Relaxed structures from a DFT study of the aqueous cleavage of the In-P bond of In(OH)2(H2O)-PH2 (a cluster model of InP) by acid hydrolysis with H3O⁺; 3 further explicit waters, hydrolysis

They can include metastable forms and fragments. Learned potentials proposed many of the starting structures.

The reactants' complex (15 H, 1 In, 7 O and 1 P atoms, charge +1, singlet), relaxed in B3LYP-D4 in a continuum of water:
24
pbc="F F F"
O -0.314 1.68 0.62
In -1.392 0.226 -0.404
O 0.096 -1.45 -0.668
O -1.679 -0.807 1.71
P -3.656 -0.187 -1.367
O 0.944 -1.54 1.916
O 2.148 0.058 -1.643
O 2.114 0.744 0.988
O -0.289 1.002 -2.331
H -0.728 1.842 1.482
H 0.437 -1.712 0.224
H -2.259 -1.585 1.677
H -0.793 -1.143 1.991
H -3.731 1.113 -1.94
H -4.316 0.193 -0.165
H 1.519 -0.751 1.756
H 1.464 -2.174 2.433
H 0.896 -1.115 -1.143
H 2.36 0.362 -0.725
H 2.989 -0.102 -2.097
H 2.681 1.378 1.451
H 1.208 1.181 0.894
H 0.68 0.825 -2.229
H -0.379 1.964 -2.428

The products' complex (15 H, 1 In, 7 O and 1 P atoms, charge +1, singlet), relaxed in B3LYP-D4 in a continuum of water:
24
pbc="F F F"
O 1.659 0.816 0.421
In 1.091 -1.16 0.305
O 2.042 -2.955 0.43
O 1.483 -1.112 -1.942
P -1.817 1.357 2.105
O 0.966 1.541 -2.024
O -1 -1.309 -0.344
O -1.632 0.761 -1.791
O 0.317 -1.165 2.455
H 1.246 1.239 1.189
H 2.1 -3.23 1.359
H 2.378 -1.401 -2.184
H 1.403 -0.169 -2.239
H -1.359 2.317 1.169
H -3.029 1.062 1.432
H 1.26 1.478 -1.068
H -0.742 1.151 -1.979
H 1.4 2.314 -2.413
H -1.291 -0.516 -0.91
H -1.624 -1.364 0.398
H -1.991 0.508 -2.655
H -0.124 -1.993 2.713
H -2.374 2.286 3.019
H -0.363 -0.456 2.553

An intermediate (15 H, 1 In, 7 O and 1 P atoms, charge +1, singlet), relaxed in B3LYP-D4 in a continuum of water:
24
pbc="F F F"
O 1.383 -0.177 1.526
In 0.471 0.453 -0.218
O 1.367 1.647 -1.644
O -0.298 2.377 0.821
P -2.011 -0.272 -0.481
O -0.111 -3.427 -0.065
O 1.133 -1.451 -1.282
O -0.112 -2.223 2.355
O 0.324 4.043 -1.176
H 1.399 0.547 2.172
H 1.398 1.191 -2.499
H 0.199 2.587 1.629
H -0.145 3.136 0.19
H -2.258 -1.294 -1.411
H -2.886 0.755 -0.873
H -1.026 -3.509 -0.375
H -2.588 -0.758 0.704
H -0.173 -3.05 0.854
H 2.091 -1.601 -1.219
H 0.69 -2.253 -0.862
H 0.476 -1.447 2.123
H 0.374 -2.724 3.027
H -0.424 4.246 -1.757
H 0.727 3.203 -1.539
